Relaxed crystal structures

CrO (Cmcm), relaxed in r2SCAN+U:
{"group": "Cmcm", "cell": {"a": 4.003, "b": 5.915, "c": 4.031}, "sites": [["Cr", "4c", 0, 0.2068, 0.25], ["O", "4c", 0, 0.7634, 0.25]]}

CrO (C2), relaxed in r2SCAN+U:
{"group": "C2", "cell": {"a": 3.102, "b": 5.191, "c": 8.113, "beta": 93.03}, "sites": [["Cr", "2a", 0, 0, 0], ["Cr", "4c", 0.2497, 0.2647, 0.6668], ["O", "2b", 0, 0.5243, 0.5], ["O", "4c", 0.0237, 0.4985, 0.1654]]}

CrO (P2/c), relaxed in r2SCAN+U:
{"group": "P2/c", "cell": {"a": 6.202, "b": 2.976, "c": 5.189, "beta": 106.11}, "sites": [["Cr", "2e", 0, 0.2272, 0.25], ["Cr", "2f", 0.5, 0.753, 0.25], ["O", "4g", 0.3305, 0.2512, 0.3612]]}
